Relaxed surfaces of MgTi4P6O24 (R-3)

Miller indices refer to the conventional cell with roughly a = 8.7 Å, c = 20.9 Å. A slab's termination, or an adsorbate's site, needn't be the most stable one. Unless it was free, the lattice is the bulk crystal's, which may come from another functional.

A (10-14) slab (3 Mg, 72 O, 18 P and 12 Ti atoms), relaxed in r2SCAN:
105
Lattice="8.5768 0 0 0 12.0439 0 0 0 27.4818" pbc="T T F"
O 4.151 3.38 7.399
O 4.124 6.001 7.418
O 5.26 9.312 7.516
O 4.768 11.802 7.476
O 1.982 4.661 7.743
Ti 4.413 1.585 7.922
P 3.418 4.677 7.984
Ti 4.225 7.785 8
P 5.584 10.686 8.247
O 2.592 8.489 8.325
O 7.038 11.068 8.255
O 7.305 3.757 8.389
O 5.782 1.799 8.97
O 3.11 1.302 9.13
O 1.09 10.402 9.069
P 6.849 2.909 9.479
O 3.812 4.667 9.528
P 1.798 9.17 9.537
O 4.855 7.382 9.595
Mg 8.352 11.753 9.575
O 5.094 10.518 9.683
O 7.867 1.925 10.12
O 0.879 8.069 10.077
O 6.046 3.632 10.608
O 2.855 9.499 10.579
P 2.975 1.225 10.693
O 6.997 7.088 10.763
O 1.496 0.981 10.888
P 5.525 7.303 11.006
Ti 4.388 4.207 11.214
O 3.779 0.098 11.28
O 3.501 2.54 11.264
Ti 4.322 10.315 11.478
O 7.971 11.823 11.57
O 0.679 5.796 11.748
O 4.903 6.105 11.741
Ti 0.037 7.578 11.724
O 5.145 8.546 11.757
O 7.834 9.384 11.833
Ti 0.018 1.721 11.981
O 0.889 3.359 12.019
P 7.373 10.691 12.441
O 5.864 10.895 12.434
O 2.859 4.881 12.523
P 1.326 4.716 12.619
O 6.981 2.274 12.714
O 1.571 8.195 12.705
O 5.191 4.021 13.144
O 3.306 10.026 13.071
O 7.658 7.097 13.408
O 0.727 1.068 13.588
Mg 4.288 5.936 13.741
P 2.472 8.913 13.699
P 6.105 2.959 13.782
O 7.85 10.805 13.894
O 0.919 4.775 14.074
O 3.386 7.852 14.338
O 5.27 1.846 14.411
O 7.006 3.677 14.776
O 1.596 9.598 14.768
P 7.25 7.157 14.863
O 2.713 0.978 15.048
P 1.204 1.181 15.04
O 5.718 6.991 14.959
O 7.688 8.513 15.462
Ti 8.559 10.151 15.501
O 0.743 2.488 15.649
O 3.431 3.327 15.725
O 3.674 5.767 15.741
O 7.898 6.076 15.734
Ti 8.54 4.294 15.758
O 0.606 0.05 15.912
Ti 4.255 1.557 16.004
O 5.075 9.332 16.218
O 4.798 11.775 16.201
Ti 4.189 7.665 16.268
P 3.052 4.569 16.476
O 7.08 10.891 16.594
O 1.579 4.784 16.719
P 5.601 10.648 16.788
O 5.722 2.374 16.903
O 2.531 8.24 16.874
O 7.697 3.803 17.405
O 0.71 9.948 17.362
O 3.483 1.354 17.799
Mg 0.224 0.119 17.907
P 6.779 2.703 17.945
O 3.722 4.49 17.887
O 4.764 7.205 17.954
P 1.728 8.964 18.002
O 7.487 1.47 18.413
O 5.467 10.571 18.352
O 2.794 10.074 18.512
O 1.271 8.116 19.093
O 1.539 0.804 19.227
P 2.992 1.186 19.235
O 5.984 3.384 19.157
Ti 4.352 4.087 19.482
P 5.158 7.196 19.498
Ti 4.164 10.287 19.56
O 6.595 7.211 19.739
O 3.808 0.071 20.006
O 3.317 2.561 19.965
O 4.452 5.872 20.064
O 4.425 8.492 20.082

A (01-12) slab (2 Mg, 48 O, 12 P and 8 Ti atoms), relaxed in r2SCAN with the first 26 atoms held:
70
Lattice="8.4555 0 0 0 8.5768 0 0 0 26.5463" pbc="T T F"
O 3.27 1.594 11.18
O 0.711 0.935 11.344
O 4.934 3.379 11.514
Ti 6.783 4.288 11.613
Ti 2.31 0 11.79
P 1.398 5.474 12.075
P 5.462 7.288 12.12
O 8.385 5.007 12.217
O 4.019 7.721 12.217
O 5.495 5.75 12.29
O 1.377 6.985 12.266
O 2.283 4.841 13.176
O 6.374 7.92 13.163
Mg 4.35 4.288 13.371
O 2.326 0.657 13.578
O 6.417 3.736 13.566
O 4.681 0.855 14.525
O 7.322 1.592 14.476
O 3.205 2.827 14.452
O 0.315 3.57 14.525
P 3.238 1.289 14.622
P 7.302 3.103 14.666
Ti 6.39 0 14.951
Ti 1.917 4.288 15.129
O 3.765 5.197 15.228
O 7.989 7.642 15.398
O 6.757 4.685 7.414
O 2.101 7.837 7.375
O 3.147 5.8 8.428
O 7.157 7.062 8.374
O 4.467 7.922 8.36
P 7.352 5.463 8.491
P 3.033 7.351 8.457
O 0.484 5.453 8.565
Mg 0.541 7.797 8.562
Ti 2.071 4.388 9.098
O 7.894 0.818 9.231
Ti 6.03 8.515 9.178
O 3.603 3.303 9.356
O 0.991 2.757 9.483
O 5.317 1.578 9.732
O 2.326 7.791 9.784
O 6.854 5.095 9.927
P 0.071 1.826 10.275
P 4.274 2.461 10.461
O 6.04 7.643 10.716
O 2.043 5.059 10.753
O 7.456 2.643 10.986
O 5.457 6.93 15.432
O 1.204 5.922 15.582
O 2.568 0.925 15.934
O 6.651 3.534 15.947
P 4.454 6.147 16.278
P 0.207 6.746 16.454
O 6.129 0.709 16.7
O 1.83 3.547 16.758
O 3.458 7.07 16.95
O 7.719 5.802 17.17
O 5.138 5.274 17.344
O 0.967 7.618 17.451
Ti 2.544 0.141 17.592
Ti 6.674 4.166 17.679
P 5.692 1.091 18.149
O 4.161 0.749 18.242
O 5.727 2.673 18.223
P 1.378 3.139 18.246
O 8.293 3.403 18.226
O 1.564 1.588 18.267
O 6.506 0.444 19.19
O 2.121 3.883 19.261

A (2-1-16) slab (4 Mg, 96 O, 24 P and 16 Ti atoms), relaxed in r2SCAN with the first 59 atoms held:
140
Lattice="12.0439 0 0 -5.9362 13.5417 0 0 0 26.9948" pbc="T T F"
P 1.527 2.425 11.292
P 3.362 6.299 11.357
O 3.688 11.817 11.411
Ti -4.143 12.733 11.389
O 0.106 13.307 11.365
O 5.222 9.785 11.473
O 6.113 12.115 11.613
O 9.895 2.119 11.675
O 4.434 7.363 11.695
O 1.337 0.997 11.787
O -0.9 4.588 11.774
O 5.119 3.05 12.134
O 7.44 4.867 12.184
O 1.415 3.328 12.544
O -0.822 6.919 12.531
O 8.124 0.553 12.623
O 2.664 5.797 12.643
O 0.51 9.343 12.704
O 1.401 11.673 12.845
Ti -1.279 8.725 12.929
O 2.935 9.641 12.907
P 9.196 1.617 12.961
P -1.012 5.491 13.025
O 6.516 8.151 12.953
Ti 4.571 8.803 13.165
O -3.664 12.341 13.191
O -3.088 8.063 13.282
P 1.571 10.221 13.353
O -1.869 10.543 13.355
Mg 0.343 13.426 13.497
O 8.492 2.767 13.64
P 5.051 3.089 13.642
O 9.71 5.246 13.713
O 10.287 0.969 13.804
Ti 2.051 4.507 13.829
O 0.106 5.159 14.042
P 7.635 7.819 13.969
P -2.574 11.693 14.034
O 5.222 1.637 14.15
O 3.688 3.669 14.088
Ti 7.901 4.585 14.066
O 6.113 3.967 14.291
O 3.958 7.513 14.352
O -1.502 12.756 14.372
O 7.444 6.391 14.464
O 5.208 9.982 14.451
O -0.817 8.443 14.811
O 1.504 10.26 14.861
O 7.523 8.722 15.221
O 5.286 12.312 15.208
O 2.188 5.947 15.3
O -3.272 11.19 15.32
O 0.51 1.194 15.381
O 1.401 3.524 15.522
O 6.516 0.003 15.63
Ti 10.765 0.577 15.606
O 2.935 1.493 15.584
P 3.26 7.011 15.638
P 5.096 10.884 15.702
O 1.168 0.778 7.224
O 6.443 11.945 7.234
O -3.105 12.338 7.386
O 8.312 1.26 7.527
O 0.293 11.224 7.547
O 2.894 11.454 7.563
P -4.484 12.939 7.773
Ti 4.673 11.839 7.903
Ti -1.5 11.505 8.052
O 10.471 0.055 8.302
P 1.622 10.795 8.318
O 1.785 9.356 8.443
P 9.22 1.075 8.647
Mg 0.075 1.389 8.78
O -2.218 10.083 8.853
O 10.206 2.264 8.981
O -1.09 12.669 9.293
O -4.674 13.122 9.313
O 5.075 11.146 9.485
O 1.563 11.597 9.683
O 5.101 1.531 9.801
O 8.635 0.481 9.948
O 6.493 3.873 10.021
O 7.846 8.955 10.016
O 8.898 4.401 10.21
O 7.158 6.286 10.154
O 0.331 2.685 10.286
O 2.389 6.708 10.341
P -2.962 9.754 10.254
Ti 4.719 3.394 10.434
P 4.873 0.187 10.452
O 2.804 2.704 10.519
Ti 10.405 3.438 10.587
P 7.462 4.916 10.668
O 4.209 5.073 10.78
O -3.363 11.159 10.758
Mg 6.433 7.911 10.958
O -1.87 9.127 11.086
P 5.034 11.212 11.059
Ti 2.029 12.668 11.125
O 3.579 0.051 11.191
O 3.008 13.248 15.702
O 8.458 4.278 15.817
Ti 4.599 0.632 15.998
P 1.591 2.08 15.979
O 9.88 2.241 15.983
Mg 0.21 5.362 16.106
O 2.423 8.221 16.214
P -0.902 8.384 16.352
O 3.791 10.581 16.417
Ti -3.895 9.952 16.502
P 1.767 13.124 16.531
O 4.259 6.549 16.603
Ti 1.896 9.919 16.602
O 6.313 10.548 16.607
P 9.538 3.562 16.655
O -0.509 7.013 16.808
O -2.324 8.823 16.751
O -1.276 4.367 16.907
O 0.121 9.424 16.949
O 1.531 11.758 17.15
O -1.933 12.825 17.057
O 5.028 1.74 17.358
O 10.987 0.472 17.548
O 1.528 2.148 17.523
O 7.733 0.608 17.695
O 8.752 3.253 17.992
O -3.298 10.929 17.981
P -2.515 12.19 18.389
O 4.806 3.969 18.585
O -3.735 13.188 18.699
P 4.94 2.531 18.764
Ti 8.08 1.852 18.913
P 10.933 0.355 19.106
Ti 1.897 1.326 19.105
O 3.676 1.872 19.472
O 6.282 2.085 19.486
O -1.543 12.092 19.466
O 9.644 1.198 19.598
O 4.973 12.536 19.629
O 0.127 1.225 19.655

A (01-12) slab (4 Mg, 96 O, 24 P and 16 Ti atoms), relaxed in r2SCAN:
140
Lattice="8.5768 0 0 0 16.911 0 0 0 26.7415" pbc="T T F"
O 7.8 14.655 7.345
O 4.724 1.418 7.393
O 4.688 10.299 7.41
O 8.152 6.115 7.458
O 7.113 1.154 8.398
O 7.751 3.793 8.428
O 5.876 5.412 8.443
P 5.425 9.568 8.429
O 6.98 9.774 8.442
O 7.957 12.312 8.384
P 5.536 0.923 8.49
P 7.439 5.377 8.49
O 5.239 8.018 8.455
P 7.395 13.72 8.457
Mg 7.893 16.236 8.49
O 5.836 13.625 8.556
O 5.571 16.265 8.704
O 0.897 0.506 9.07
Ti 4.472 6.451 9.094
Ti 8.477 2.38 9.216
O 3.298 4.89 9.211
O 0.94 9.112 9.196
Ti 8.409 10.639 9.21
Ti 4.471 14.707 9.218
O 3.262 13.277 9.305
O 2.895 15.91 9.348
O 2.806 7.464 9.41
O 1.593 3.105 9.582
O 1.537 11.529 9.723
O 7.879 14.488 9.748
O 5.152 1.529 9.898
O 5.007 10.016 9.915
O 7.821 5.723 9.962
P 1.902 16.791 10.092
P 1.846 8.348 10.17
P 2.495 4.161 10.274
P 2.422 12.551 10.38
O 5.051 6.468 10.809
O 7.623 10.75 10.84
O 2.657 0.965 10.869
O 7.723 2.326 10.858
O 4.956 14.712 10.951
O 1.628 5.045 11.143
O 0.94 7.593 11.142
O 2.648 9.327 11.074
O 1.019 16.078 11.112
O 1.584 13.569 11.152
O 3.497 3.482 11.264
O 3.392 11.956 11.431
Ti 4.275 1.671 11.478
Ti 4.259 10.101 11.536
Ti 0.015 6.038 11.629
Ti 0.04 14.519 11.663
P 5.551 7.078 12.144
O 7.691 12.893 12.102
O 7.031 15.581 12.087
P 7.279 2.935 12.231
O 7.06 7.061 12.208
O 5.072 8.527 12.245
P 7.24 11.436 12.182
P 5.523 15.499 12.175
O 4.942 16.909 12.164
O 5.737 2.856 12.347
O 7.694 4.368 12.316
O 5.703 11.446 12.316
O 4.926 6.166 13.21
O 7.915 2.028 13.279
O 7.865 10.615 13.277
O 3.535 2.026 13.39
Mg 4.314 4.127 13.356
Mg 4.263 12.54 13.385
O 5.042 14.64 13.351
O 0.712 6.052 13.465
O 3.651 10.501 13.531
O 0.661 14.639 13.462
O 2.873 5.221 14.425
O 0.883 12.298 14.426
O 2.84 13.811 14.395
O 3.505 8.14 14.497
O 1.517 9.606 14.533
P 1.298 13.731 14.51
P 3.054 1.168 14.567
O 0.886 3.774 14.639
P 1.337 5.231 14.559
P 3.026 9.588 14.597
O 3.634 16.669 14.577
O 1.546 1.086 14.654
Ti 8.537 2.148 15.078
Ti 8.561 10.629 15.112
Ti 4.318 6.566 15.205
O 5.185 4.711 15.31
Ti 4.302 14.996 15.263
O 5.08 13.185 15.477
O 7.557 0.589 15.629
O 6.992 3.097 15.589
O 7.636 9.073 15.6
O 6.949 11.622 15.599
O 5.928 7.34 15.667
O 3.621 1.955 15.79
O 0.954 5.916 15.902
O 3.526 10.199 15.932
O 0.854 14.341 15.883
O 5.92 15.702 15.872
P 6.155 4.115 16.362
P 6.082 12.505 16.468
P 6.731 8.319 16.571
P 6.675 16.787 16.65
O 3.57 6.651 16.826
O 0.756 10.944 16.779
O 3.424 15.138 16.844
O 0.698 2.179 16.993
O 7.04 5.137 17.018
O 6.983 13.561 17.159
O 5.771 9.203 17.332
O 5.682 0.756 17.394
O 5.315 3.389 17.436
Ti 4.106 1.959 17.524
Ti 0.168 6.028 17.531
O 7.636 7.555 17.546
O 5.279 11.777 17.531
Ti 0.1 14.287 17.526
Ti 4.104 10.215 17.648
O 7.679 16.161 17.672
O 3.006 0.401 18.037
O 2.741 3.042 18.185
Mg 0.684 0.43 18.251
P 1.182 2.946 18.285
O 1.597 6.893 18.299
P 3.152 7.098 18.312
O 3.338 8.648 18.286
P 1.137 11.29 18.252
O 2.7 11.255 18.299
O 0.826 12.874 18.313
O 1.464 15.513 18.343
P 3.041 15.744 18.251
O 0.62 4.355 18.357
O 3.889 6.367 19.332
O 0.425 10.551 19.284
O 3.853 15.248 19.348
O 0.777 2.012 19.396
